Relaxed structures from a DFT study of interstitial F in a stack of amorphous HfO2 between TiN(001) electrodes with 5.2 more O per nm²

They can include metastable forms and reference structures, such as a clean host or a free molecule. Learned potentials proposed many of the starting structures, and made any amorphous part.

A periodic cell (FHf53N65O118Ti65), relaxed in r2SCAN:
302
Lattice="10.79 0 0 0 10.79 0 0.7237 -0.3621 28.615" pbc="T T T"
Ti 10.099 3.144 0.021
N 9.678 5.223 0.043
Ti 2.496 8.213 0.037
N 3.91 1.928 0.075
N 1.36 3.568 0.149
N 5.545 4.4 0.122
N 3.008 6.088 0.052
N 7.213 6.895 0.097
N 0.52 7.739 0.133
N 4.775 8.591 0.132
N 8.869 9.388 0.092
N 6.355 0.281 0.169
N 10.461 1.1 0.194
N 7.989 2.741 0.194
N 1.785 1.507 2.123
N 3.457 4.001 2.13
N 0.952 5.662 2.147
N 5.12 6.495 2.143
N 2.608 8.16 2.126
N 4.275 10.642 2.147
Ti 6.407 0.296 2.2
N 8.427 0.671 2.183
Ti 10.446 1.062 2.209
Ti 3.922 1.923 2.179
N 5.946 2.333 2.184
Ti 7.971 2.729 2.195
N 10.081 3.167 2.168
Ti 1.39 3.59 2.201
Ti 5.532 4.382 2.182
N 7.606 4.828 2.157
Ti 9.676 5.246 2.212
Ti 3.019 6.086 2.171
Ti 7.218 6.905 2.196
N 9.255 7.318 2.162
Ti 0.506 7.758 2.188
Ti 4.713 8.587 2.165
N 6.792 8.983 2.16
Ti 8.886 9.41 2.19
N 0.117 9.814 2.233
Ti 2.132 10.211 2.169
Ti 1.802 1.499 4.123
Ti 2.639 8.167 4.248
N 6.353 0.265 4.316
Ti 8.43 0.669 4.33
N 3.857 1.918 4.31
Ti 5.923 2.339 4.3
N 8.013 2.751 4.306
Ti 10.107 3.153 4.295
N 1.372 3.579 4.313
Ti 3.437 3.968 4.267
N 5.525 4.404 4.277
Ti 7.612 4.84 4.289
N 9.673 5.25 4.285
Ti 0.942 5.661 4.276
N 3.034 6.073 4.267
Ti 5.128 6.478 4.284
N 7.188 6.906 4.273
Ti 9.237 7.34 4.319
N 0.538 7.748 4.305
N 4.699 8.571 4.281
Ti 6.76 8.973 4.296
N 8.844 9.401 4.308
N 2.199 10.237 4.345
Ti 4.263 10.657 4.275
N 10.51 1.097 4.351
Ti 0.134 9.845 4.381
F 1.75 1.633 6.258
Ti 6.371 0.244 6.45
N 5.963 2.333 6.442
Ti 7.974 2.757 6.405
N 10.099 3.173 6.436
Ti 1.354 3.768 6.4
N 3.442 3.973 6.41
Ti 5.538 4.405 6.362
N 7.594 4.835 6.433
Ti 9.646 5.233 6.371
N 0.943 5.677 6.447
Ti 3.043 6.06 6.367
N 5.118 6.477 6.408
Ti 7.188 6.913 6.357
Ti 0.535 7.7 6.404
N 2.635 8.112 6.417
Ti 4.713 8.577 6.385
Ti 8.809 9.403 6.419
N 4.29 10.637 6.411
N 8.411 0.682 6.503
Ti 10.318 1.101 6.46
Ti 4.05 1.954 6.479
N 9.248 7.332 6.463
N 6.758 8.976 6.469
N 10.935 9.847 6.528
Ti 2.275 10.078 6.493
N 2.389 0.334 8.277
N 4.021 2.076 8.434
N 3.03 5.994 8.415
N 7.17 6.896 8.444
N 10.504 1.176 8.537
N 7.996 2.772 8.484
N 1.375 3.607 8.509
N 5.576 4.383 8.479
N 9.63 5.283 8.455
Ti 5.166 6.429 8.521
N 4.675 8.506 8.497
N 6.325 0.254 8.57
N 0.504 7.723 8.559
Ti 2.743 8.01 8.636
N 8.775 9.395 8.57
N 2.151 9.844 8.57
Ti 7.609 4.869 8.685
Ti 0.937 5.653 8.718
Ti 9.184 7.319 8.651
Ti 10.816 9.71 8.667
Ti 5.999 2.352 8.82
Ti 9.954 3.255 8.807
Ti 3.52 3.993 8.832
Ti 6.698 8.941 8.786
Ti 8.425 0.693 8.86
Ti 4.225 0.006 8.994
Ti 1.465 1.782 9.2
O 5.056 6.106 10.352
O 9.964 3.454 10.541
O 0.677 5.772 10.494
O 2.69 7.859 10.529
O 0.294 9.817 10.541
O 8.624 0.858 10.594
O 5.82 2.462 10.588
O 3.68 3.77 10.63
O 7.639 4.929 10.577
O 9.328 7.385 10.572
O 6.414 8.549 10.601
O 4.035 0.39 10.679
O 1.659 1.538 10.99
Hf 0.681 7.829 11.251
Hf 5.787 4.383 11.358
Hf 9.625 5.255 11.582
Hf 4.411 7.538 11.644
Hf 7.954 8.475 11.947
Hf 3.628 2.031 12.068
Hf 0.842 0.106 12.25
O 7.314 10.425 12.416
Hf 8.351 1.392 12.513
O 7.222 2.997 12.618
O 5.564 6.1 12.721
O 10.901 6.588 12.696
O 9.755 9.001 12.711
O 1.61 9.053 12.677
O 8.324 6.53 12.835
O 3.024 6.758 12.914
O 4.772 3.658 13.046
O 4.514 9.003 12.988
O 10.322 1.379 13.091
O 2.327 3.44 13.096
O 9.969 4.173 13.164
O 2.456 0.798 13.254
O 4.895 1.165 13.624
O 6.989 8.32 13.755
Hf 3.313 5.113 14.001
Hf 6.059 10.139 14.043
Hf 9.768 7.483 14.149
Hf 0.592 3.268 14.16
Hf 2.82 8.579 14.284
Hf 6.665 6.324 14.431
O 7.44 1.119 14.49
Hf 6.21 2.842 14.48
O 7.392 4.485 14.757
O 1.541 4.923 15.033
O 0.8 7.78 15.013
Hf 3.268 0.925 15.244
O 4.919 5.184 15.245
O 4.353 9.839 15.276
O 1.847 10.087 15.289
O 3.186 6.957 15.519
O 9.251 8.906 15.518
O 1.66 2.097 15.621
O 8.569 6.497 15.558
O 10.066 0.666 15.898
O 4.708 2.389 15.921
O 10.104 3.326 15.852
O 6.809 9.937 16.022
O 6.174 7.306 16.196
Hf 10.98 9.566 16.339
Hf 8.668 4.551 16.425
Hf 8.166 0.738 16.549
O 7.325 2.717 16.475
Hf 1.347 6.462 16.591
Hf 4.558 6.359 17.1
Hf 7.877 8.218 17.052
O 3.514 0.404 17.245
Hf 11.116 2.018 17.182
O 10.457 5.519 17.227
Hf 5.059 9.801 17.331
O 0.616 8.037 17.573
Hf 5.63 2.712 17.735
O 4.011 8.211 17.706
O 8.973 9.883 17.773
O 0.762 0.09 17.887
O 6.433 0.768 17.944
O 5.73 4.72 17.885
O 2.726 5.758 17.911
O 9.304 1.68 18.149
O 8.155 6.671 18.285
O 8.347 4.306 18.384
O 6.496 8.851 18.509
O 1.745 2.26 18.615
Hf 2.652 0.453 19.095
Hf 9.916 5.937 19.142
O 4.486 1.991 19.278
O 10.631 3.931 19.413
O 4.912 6.454 19.385
Hf 10.078 10.47 19.428
O 4.535 10.21 19.469
Hf 6.84 5.451 19.625
O 6.762 2.81 19.714
Hf 8.837 2.836 19.874
O 9.694 8.317 19.863
Hf 6.273 0.61 20.034
Hf 2.923 6.071 20.038
O 0.925 6.502 20.012
O 1.343 9.908 19.994
O 8.305 0.631 20.346
O 2.952 4.076 20.285
Hf 5.244 8.334 20.259
O 10.577 1.496 20.463
Hf 1.212 2.988 20.555
O 7.137 7.265 20.599
O 8.663 5.056 20.651
O 3.05 7.983 20.777
O 2.631 1.434 20.922
Hf 4.503 2.989 21.091
Hf 0.799 8.304 21.067
O 5.659 4.659 21.332
O 6.416 9.71 21.301
O 10.173 9.874 21.538
Hf 8.495 8.458 21.622
O 5.516 1.352 21.796
O 8.912 2.86 21.972
O 0.633 4.272 22.062
O 9.868 7.105 22.127
O 2.983 5.906 22.167
O 5.205 7.411 22.156
Hf 9.592 0.94 22.358
O 3.814 9.975 22.369
Hf 9.438 4.991 22.661
O 3.363 2.885 22.841
Hf 2.737 0.807 22.893
O 8.22 10.245 22.939
O 0.716 1.405 22.992
O 1.391 8.343 23.009
Hf 3.459 7.861 23.067
Hf 5.742 -0.268 23.227
Hf 5.852 5.62 23.168
O 7.724 5.954 23.214
Hf 1.995 4.782 23.521
O 6.333 3.71 24.15
O 10.912 5.733 24.185
O 6.867 1.029 24.347
O 4.228 0.974 24.357
O 9.272 3.89 24.405
O 3.911 4.629 24.426
O 6.653 9.114 24.422
O 1.829 -0.079 24.547
O 9.443 1.192 24.506
O 2.415 6.676 24.629
O 4.976 6.825 24.576
O 9.689 8.834 24.598
O 4.136 9.125 24.621
O 1.227 3.343 24.837
Hf 11.242 7.722 24.79
Hf 4.72 2.842 24.977
Hf 8.334 10.169 25.092
Hf 11.395 1.444 25.211
Hf 7.848 2.607 25.165
Hf 10.473 4.601 25.944
Hf 5.626 8.272 25.949
Hf 3.686 5.828 26.095
Hf 3.016 9.992 26.051
O 1.265 8.876 26.349
O 6.15 2.498 26.445
O 10.172 6.677 26.542
O 10.218 -0.175 26.696
O 8.063 1.044 26.712
O 2.261 1.055 26.712
O 4.01 3.784 26.714
O 8.454 4.193 26.7
O 1.686 5.271 26.719
O 7.543 8.834 26.715
O 10.646 2.678 26.783
O 5.717 6.262 26.776
O 3.617 7.859 26.777
O 4.999 10.161 26.764
Ti 11.369 9.58 28.006
Ti 6.706 1.933 28.118
Ti 9.127 0.425 28.188
Ti 10.009 6.9 28.349
Ti 4.18 3.583 28.544
Ti 8.297 4.431 28.484
Ti 7.552 8.63 28.535
Ti 2.465 1.147 28.587
Ti 1.681 5.259 28.552
Ti 5.898 6.125 28.571
N 2.839 9.871 28.597
Ti 5.085 10.333 28.609

A periodic cell (FHf53N65O118Ti65), relaxed in r2SCAN:
302
Lattice="10.79 0 0 0 10.79 0 0.7237 -0.3621 28.615" pbc="T T T"
Ti 10.111 3.122 0.017
N 9.691 5.2 0.035
N 3.02 6.066 0.043
Ti 2.505 8.189 0.022
N 3.923 1.911 0.072
N 1.376 3.546 0.147
N 5.556 4.377 0.115
N 7.225 6.873 0.085
N 0.534 7.712 0.119
N 4.792 8.569 0.113
N 8.881 9.366 0.076
N 6.367 0.261 0.159
N 10.476 1.084 0.181
N 8.004 2.72 0.187
N 1.802 1.486 2.123
N 3.471 3.979 2.132
N 7.62 4.805 2.148
N 0.969 5.638 2.142
N 5.133 6.471 2.134
N 9.268 7.292 2.144
N 2.625 8.135 2.103
Ti 4.729 8.567 2.143
N 6.805 8.96 2.147
Ti 2.148 10.191 2.148
N 4.294 10.62 2.125
Ti 6.421 0.278 2.186
N 8.439 0.65 2.166
Ti 10.46 1.045 2.196
Ti 3.941 1.902 2.178
N 5.961 2.312 2.179
Ti 7.981 2.711 2.191
N 10.098 3.146 2.162
Ti 1.407 3.569 2.201
Ti 5.546 4.354 2.176
Ti 9.695 5.223 2.204
Ti 3.031 6.063 2.165
Ti 7.234 6.877 2.188
Ti 0.518 7.727 2.169
Ti 8.899 9.385 2.169
N 0.126 9.79 2.2
Ti 1.808 1.483 4.123
Ti 2.651 8.133 4.214
Ti 4.283 10.631 4.247
N 6.369 0.242 4.304
Ti 8.45 0.644 4.308
N 10.525 1.071 4.328
N 3.872 1.891 4.318
Ti 5.941 2.321 4.307
N 8.034 2.73 4.293
Ti 10.128 3.126 4.285
N 1.395 3.548 4.327
Ti 3.456 3.945 4.274
N 5.541 4.383 4.273
Ti 7.629 4.822 4.278
N 9.693 5.223 4.284
Ti 0.964 5.619 4.27
N 3.051 6.042 4.266
Ti 5.142 6.451 4.269
N 7.203 6.881 4.264
Ti 9.258 7.317 4.302
N 0.554 7.714 4.287
N 4.712 8.541 4.268
Ti 6.771 8.943 4.284
N 8.852 9.375 4.283
Ti 0.132 9.814 4.335
N 2.211 10.21 4.253
Ti 7.208 6.88 6.348
Ti 2.264 10.011 6.319
Ti 6.378 0.224 6.44
Ti 10.335 1.074 6.433
F 1.802 1.508 6.377
Ti 8.024 2.749 6.383
N 10.137 3.144 6.43
Ti 1.384 3.729 6.439
N 3.46 3.936 6.434
Ti 5.545 4.376 6.362
N 7.624 4.816 6.423
Ti 9.687 5.208 6.38
Ti 3.056 6.06 6.378
N 5.132 6.453 6.393
Ti 0.547 7.671 6.399
N 2.645 8.098 6.414
Ti 4.726 8.581 6.397
Ti 8.812 9.374 6.386
N 10.92 9.803 6.448
N 4.272 10.615 6.363
N 8.429 0.66 6.469
Ti 4.058 1.878 6.457
N 5.977 2.308 6.453
N 0.974 5.647 6.453
N 9.269 7.308 6.45
N 6.771 8.953 6.458
N 2.059 10.21 8.252
N 5.585 4.383 8.421
N 3.038 6.032 8.432
N 7.204 6.878 8.439
N 4.711 8.449 8.438
N 10.586 1.109 8.485
N 3.875 1.907 8.507
N 8.093 2.768 8.454
N 1.45 3.529 8.526
N 9.683 5.26 8.453
Ti 5.15 6.386 8.527
N 0.569 7.745 8.535
N 8.796 9.386 8.533
N 6.428 0.262 8.565
Ti 9.221 7.326 8.646
Ti 10.818 9.791 8.58
Ti 6.121 2.442 8.676
Ti 7.688 4.875 8.695
Ti 1.002 5.688 8.725
Ti 2.778 8.179 8.671
Ti 6.729 8.89 8.72
Ti 3.449 3.932 8.848
Ti 8.452 0.675 8.86
Ti 10.109 3.18 8.853
Ti 1.804 1.399 9.093
N 2.821 10.348 9.355
Ti 4.573 0.242 9.47
O 6.061 2.55 10.427
O 5.084 6.096 10.353
O 0.688 5.794 10.493
O 2.704 7.83 10.537
O 0.326 9.826 10.469
O 8.673 0.841 10.595
O 9.987 3.468 10.559
O 3.772 3.736 10.641
O 7.669 4.949 10.577
O 9.34 7.417 10.554
O 6.395 8.593 10.569
O 1.708 1.544 10.911
O 4.41 0.658 11.151
Hf 0.694 7.867 11.22
Hf 5.806 4.35 11.371
Hf 9.632 5.297 11.581
Hf 4.422 7.52 11.665
Hf 7.928 8.527 11.932
Hf 0.79 0.156 12.192
Hf 3.514 2.144 12.212
O 7.25 10.474 12.402
Hf 8.288 1.43 12.493
O 7.144 3.038 12.646
O 5.574 6.12 12.723
O 10.895 6.65 12.681
O 1.59 9.127 12.661
O 9.726 9.072 12.681
O 8.318 6.588 12.82
O 3.007 6.795 12.936
O 4.483 9.028 12.974
O 10.258 1.42 13.056
O 2.217 3.593 13.099
O 4.721 3.695 13.087
O 9.93 4.226 13.183
O 2.298 0.928 13.316
O 6.962 8.366 13.741
O 4.792 1.219 13.792
Hf 6.008 10.179 14.048
Hf 3.247 5.176 14.058
Hf 9.753 7.545 14.128
Hf 0.528 3.294 14.191
Hf 2.792 8.614 14.282
Hf 6.653 6.364 14.432
O 7.397 1.156 14.485
Hf 6.159 2.881 14.541
O 7.364 4.524 14.789
O 0.777 7.823 15.012
O 1.48 4.969 15.085
Hf 3.222 0.955 15.307
O 4.897 5.228 15.255
O 4.323 9.828 15.29
O 1.833 10.12 15.305
O 8.561 6.551 15.546
O 3.155 6.989 15.533
O 9.228 8.964 15.498
O 1.635 2.164 15.67
O 10.049 0.725 15.904
O 10.06 3.377 15.887
O 4.651 2.471 16
O 6.787 9.963 16.017
O 6.154 7.34 16.198
Hf 10.953 9.615 16.336
Hf 8.145 0.763 16.546
O 7.292 2.735 16.486
Hf 8.633 4.614 16.456
Hf 1.319 6.509 16.614
Hf 7.869 8.237 17.044
Hf 4.545 6.371 17.108
Hf 11.085 2.074 17.226
O 3.51 0.406 17.269
O 10.428 5.568 17.254
Hf 5.053 9.802 17.337
O 0.598 8.099 17.575
O 4.007 8.216 17.739
Hf 5.616 2.725 17.769
O 8.963 9.899 17.765
O 0.739 0.13 17.896
O 5.724 4.736 17.891
O 2.709 5.777 17.914
O 6.42 0.775 17.958
O 9.268 1.685 18.164
O 8.129 6.658 18.254
O 8.321 4.302 18.407
O 6.496 8.861 18.515
O 1.753 2.271 18.627
Hf 2.639 0.454 19.111
Hf 9.886 5.952 19.167
O 4.474 1.981 19.304
O 10.618 3.918 19.39
O 4.898 6.448 19.396
Hf 10.066 10.47 19.424
O 4.525 10.208 19.482
Hf 6.819 5.442 19.636
O 6.741 2.816 19.751
Hf 8.819 2.834 19.888
O 9.677 8.297 19.853
Hf 6.26 0.602 20.049
Hf 2.912 6.064 20.039
O 0.913 6.498 20.004
O 1.331 9.9 19.985
O 2.95 4.072 20.299
Hf 5.232 8.33 20.255
O 8.293 0.627 20.359
O 10.568 1.493 20.463
Hf 1.202 2.99 20.548
O 7.13 7.257 20.593
O 8.653 5.047 20.664
O 3.036 7.976 20.781
O 2.611 1.434 20.935
Hf 4.501 2.981 21.108
Hf 0.791 8.298 21.064
O 5.647 4.659 21.341
O 6.405 9.697 21.311
O 10.163 9.861 21.523
Hf 8.486 8.449 21.622
O 5.498 1.334 21.813
O 8.906 2.852 21.984
O 0.625 4.267 22.059
O 9.861 7.095 22.119
O 2.969 5.899 22.17
O 5.196 7.404 22.154
Hf 9.583 0.928 22.355
O 3.792 9.965 22.368
Hf 9.433 4.984 22.668
Hf 2.725 0.797 22.898
O 3.367 2.868 22.86
O 8.23 10.225 22.939
O 0.705 1.384 22.997
O 1.38 8.331 23.007
Hf 3.448 7.848 23.061
Hf 5.852 5.616 23.171
O 7.723 5.953 23.222
Hf 5.716 10.494 23.241
Hf 1.988 4.771 23.524
O 6.327 3.695 24.14
O 10.912 5.721 24.184
O 6.856 1.005 24.344
O 4.212 0.951 24.374
O 9.268 3.88 24.406
O 3.907 4.62 24.423
O 6.661 9.088 24.413
O 1.821 -0.099 24.549
O 9.433 1.182 24.502
O 2.414 6.667 24.63
O 4.973 6.812 24.575
O 9.692 8.819 24.601
O 4.154 9.117 24.607
O 1.219 3.325 24.83
Hf 11.244 7.709 24.795
Hf 4.712 2.827 24.967
Hf 8.332 10.152 25.084
Hf 11.385 1.421 25.209
Hf 7.841 2.591 25.154
Hf 10.475 4.58 25.943
Hf 5.637 8.253 25.946
Hf 3.029 9.982 26.041
Hf 3.692 5.813 26.09
O 1.276 8.864 26.348
O 6.149 2.48 26.436
O 10.181 6.657 26.538
O 10.23 -0.181 26.687
O 2.278 1.045 26.707
O 8.068 1.032 26.707
O 4.016 3.767 26.708
O 8.458 4.167 26.698
O 1.694 5.247 26.712
O 7.554 8.816 26.704
O 10.655 2.66 26.781
O 5.725 6.239 26.766
O 3.627 7.846 26.763
O 5.013 10.145 26.753
Ti 11.381 9.567 28.001
Ti 6.714 1.918 28.106
Ti 9.134 0.412 28.18
Ti 10.023 6.878 28.346
Ti 4.194 3.564 28.536
Ti 8.309 4.408 28.482
Ti 1.695 5.233 28.544
Ti 7.566 8.604 28.522
Ti 2.479 1.137 28.571
Ti 5.912 6.102 28.563
N 2.855 9.852 28.585
Ti 5.1 10.314 28.6

A periodic cell (Hf53N65O118Ti65), relaxed in r2SCAN:
301
Lattice="10.79 0 0 0 10.79 0 0.7237 -0.3621 28.615" pbc="T T T"
Ti 10.086 3.135 0.027
N 9.669 5.213 0.05
Ti 2.482 8.191 0.043
N 2.1 10.227 -0.002
Ti 4.35 10.685 0.001
N 3.895 1.92 0.089
N 5.533 4.39 0.128
N 2.996 6.079 0.061
N 7.201 6.885 0.098
N 0.51 7.727 0.134
N 4.769 8.584 0.133
N 8.861 9.379 0.092
N 6.341 0.273 0.172
N 10.459 1.095 0.198
N 7.981 2.733 0.198
N 1.353 3.552 0.164
N 3.444 3.988 2.144
N 2.6 8.153 2.128
Ti 6.392 0.29 2.201
N 8.416 0.663 2.183
Ti 10.45 1.053 2.22
N 1.777 1.498 2.164
Ti 3.899 1.916 2.198
N 5.933 2.325 2.193
Ti 7.962 2.723 2.204
N 10.072 3.156 2.177
Ti 1.38 3.562 2.226
Ti 5.522 4.369 2.193
N 7.597 4.817 2.162
Ti 9.669 5.241 2.218
N 0.943 5.65 2.155
Ti 3.002 6.066 2.184
N 5.107 6.485 2.15
Ti 7.215 6.894 2.203
N 9.245 7.308 2.158
Ti 0.491 7.749 2.191
Ti 4.707 8.576 2.168
N 6.782 8.975 2.16
Ti 8.869 9.399 2.183
N 0.109 9.806 2.234
Ti 2.129 10.215 2.17
N 4.262 10.634 2.15
Ti 1.779 1.476 4.246
N 6.343 0.256 4.319
Ti 8.43 0.659 4.328
N 10.489 1.087 4.343
N 3.849 1.906 4.319
Ti 5.909 2.323 4.317
N 7.997 2.74 4.311
Ti 10.081 3.145 4.298
N 1.363 3.566 4.324
Ti 3.435 3.964 4.281
N 5.511 4.393 4.287
Ti 7.596 4.83 4.295
N 9.662 5.238 4.294
Ti 0.936 5.637 4.282
N 3.024 6.062 4.276
Ti 5.115 6.468 4.29
N 7.178 6.896 4.276
Ti 9.238 7.333 4.322
N 0.529 7.732 4.312
Ti 2.615 8.164 4.259
N 4.683 8.559 4.289
Ti 6.747 8.965 4.296
N 8.833 9.392 4.306
N 2.189 10.22 4.323
Ti 4.256 10.642 4.271
Ti 0.115 9.83 4.363
Ti 6.323 0.245 6.443
Ti 7.99 2.749 6.398
N 10.082 3.167 6.44
Ti 1.347 3.681 6.402
N 3.424 3.947 6.441
Ti 5.496 4.361 6.371
N 7.584 4.825 6.435
Ti 9.668 5.214 6.385
N 0.943 5.657 6.441
Ti 3.026 6.026 6.359
N 5.112 6.46 6.403
Ti 7.188 6.897 6.354
Ti 0.534 7.729 6.42
N 2.625 8.107 6.416
Ti 4.7 8.586 6.395
Ti 8.797 9.411 6.421
N 4.274 10.641 6.374
N 8.399 0.683 6.469
Ti 10.366 1.108 6.459
Ti 3.941 1.905 6.466
N 5.917 2.313 6.466
N 9.247 7.323 6.463
N 6.749 8.969 6.463
N 10.87 9.804 6.462
Ti 2.249 10.128 6.488
N 1.712 0.005 8.277
N 3.033 5.981 8.429
N 7.19 6.888 8.442
N 10.419 1.22 8.508
N 3.776 1.892 8.503
N 7.98 2.776 8.489
N 1.357 3.631 8.514
N 5.549 4.361 8.463
N 9.632 5.283 8.454
Ti 5.146 6.401 8.515
N 0.577 7.803 8.547
N 4.737 8.446 8.483
N 8.779 9.415 8.54
N 2.746 9.984 8.529
N 6.347 0.259 8.576
Ti 9.198 7.323 8.632
Ti 2.758 8.003 8.645
Ti 7.613 4.866 8.678
Ti 0.956 5.65 8.697
Ti 10.791 9.822 8.666
Ti 5.992 2.39 8.761
Ti 9.976 3.225 8.843
Ti 6.705 8.891 8.762
Ti 8.4 0.711 8.854
Ti 3.459 4.004 8.85
Ti 1.634 1.76 9.074
Ti 4.413 0.045 9.184
O 5.074 6.107 10.35
O 5.819 2.476 10.535
O 0.676 5.798 10.477
O 2.711 7.878 10.528
O 0.34 9.831 10.509
O 8.615 0.849 10.591
O 9.946 3.456 10.566
O 3.696 3.797 10.641
O 7.642 4.935 10.567
O 9.341 7.409 10.55
O 6.42 8.556 10.593
O 4.161 0.362 10.878
O 1.751 1.525 10.896
Hf 0.69 7.849 11.234
Hf 5.796 4.381 11.354
Hf 9.636 5.276 11.579
Hf 4.43 7.54 11.646
Hf 7.96 8.487 11.939
Hf 3.65 2.049 12.071
Hf 0.891 0.155 12.198
O 7.317 10.431 12.417
Hf 8.365 1.394 12.505
O 7.22 2.988 12.601
O 5.572 6.105 12.72
O 10.914 6.612 12.684
O 9.761 9.008 12.689
O 1.622 9.093 12.662
O 8.334 6.541 12.82
O 3.028 6.774 12.91
O 4.531 8.998 12.998
O 10.352 1.4 13.05
O 2.327 3.478 13.083
O 4.787 3.663 13.052
O 9.983 4.202 13.17
O 2.453 0.853 13.258
O 4.904 1.175 13.658
O 7.006 8.326 13.754
Hf 3.317 5.13 13.998
Hf 6.066 10.145 14.044
Hf 9.774 7.5 14.135
Hf 0.605 3.282 14.153
Hf 2.823 8.595 14.276
Hf 6.67 6.333 14.431
O 7.463 1.127 14.486
Hf 6.223 2.841 14.481
O 7.398 4.492 14.748
O 1.551 4.939 15.034
O 0.806 7.798 15.002
Hf 3.281 0.94 15.249
O 4.925 5.209 15.244
O 4.361 9.846 15.279
O 1.861 10.106 15.285
O 8.575 6.508 15.549
O 3.191 6.98 15.522
O 9.259 8.919 15.511
O 1.675 2.118 15.624
O 10.113 3.337 15.849
O 10.079 0.681 15.891
O 4.714 2.415 15.928
O 6.82 9.947 16.02
O 6.182 7.32 16.197
Hf 10.991 9.581 16.328
Hf 8.678 4.562 16.416
Hf 8.179 0.747 16.545
O 7.334 2.725 16.471
Hf 1.355 6.479 16.585
Hf 7.887 8.227 17.047
Hf 4.564 6.371 17.097
O 3.528 0.417 17.246
Hf 11.127 2.031 17.179
O 10.463 5.535 17.222
Hf 5.069 9.809 17.329
O 0.626 8.055 17.565
Hf 5.639 2.724 17.735
O 4.024 8.22 17.72
O 8.984 9.894 17.767
O 0.772 0.1 17.883
O 6.44 0.777 17.94
O 5.741 4.732 17.88
O 2.73 5.771 17.909
O 9.314 1.686 18.147
O 8.16 6.679 18.281
O 8.36 4.315 18.377
O 6.508 8.863 18.509
O 1.755 2.266 18.616
Hf 2.659 0.458 19.094
Hf 9.921 5.941 19.136
O 4.496 2 19.28
O 10.641 3.937 19.407
O 4.918 6.455 19.388
Hf 10.087 10.478 19.423
O 4.541 10.218 19.47
Hf 6.846 5.454 19.62
O 6.774 2.822 19.706
Hf 8.846 2.843 19.869
O 9.7 8.323 19.859
Hf 6.281 0.617 20.026
Hf 2.926 6.075 20.035
O 0.928 6.508 20.01
O 1.347 9.913 19.993
O 8.312 0.638 20.344
O 2.957 4.081 20.285
Hf 5.248 8.338 20.253
O 10.583 1.501 20.464
Hf 1.218 2.991 20.552
O 8.669 5.06 20.648
O 7.141 7.268 20.596
O 3.052 7.986 20.779
O 2.638 1.436 20.924
Hf 4.505 2.993 21.093
Hf 0.803 8.309 21.065
O 5.664 4.66 21.333
O 6.422 9.714 21.292
O 10.174 9.879 21.537
Hf 8.498 8.461 21.613
O 5.532 1.361 21.791
O 8.917 2.865 21.97
O 0.634 4.273 22.06
O 9.869 7.11 22.128
O 2.985 5.906 22.17
O 5.209 7.415 22.156
Hf 9.59 0.942 22.356
O 3.825 9.976 22.374
Hf 9.438 4.988 22.66
O 3.363 2.884 22.842
Hf 2.74 0.805 22.895
O 8.213 10.245 22.939
O 0.714 1.402 22.994
O 1.392 8.347 23.011
Hf 3.461 7.858 23.067
Hf 5.756 -0.258 23.211
Hf 5.855 5.623 23.166
O 7.726 5.952 23.214
Hf 1.994 4.781 23.521
O 6.33 3.711 24.157
O 10.907 5.73 24.186
O 4.239 0.973 24.347
O 6.873 1.032 24.347
O 9.268 3.887 24.407
O 3.903 4.624 24.433
O 6.636 9.124 24.428
O 9.441 1.19 24.508
O 1.83 -0.071 24.556
O 2.408 6.668 24.632
O 4.973 6.82 24.577
O 9.682 8.834 24.602
O 4.108 9.109 24.634
O 1.222 3.342 24.837
Hf 11.235 7.719 24.783
Hf 4.718 2.839 24.979
Hf 8.325 10.168 25.095
Hf 11.387 1.446 25.205
Hf 7.845 2.608 25.172
Hf 10.468 4.597 25.947
Hf 5.614 8.267 25.952
Hf 3.677 5.819 26.099
Hf 3.003 9.975 26.058
O 1.253 8.869 26.351
O 6.142 2.488 26.45
O 10.166 6.668 26.545
O 10.214 -0.177 26.705
O 8.058 1.036 26.717
O 2.267 1.058 26.719
O 4.003 3.775 26.722
O 8.449 4.185 26.706
O 1.679 5.258 26.728
O 7.533 8.828 26.716
O 10.644 2.674 26.787
O 5.703 6.255 26.782
O 3.606 7.849 26.787
O 4.982 10.154 26.77
Ti 11.357 9.576 28.009
Ti 6.692 1.927 28.125
Ti 9.115 0.421 28.195
Ti 10.005 6.889 28.353
Ti 8.286 4.422 28.492
Ti 7.539 8.619 28.536
Ti 2.451 1.15 28.571
Ti 4.172 3.577 28.552
Ti 1.673 5.244 28.561
Ti 5.891 6.117 28.578
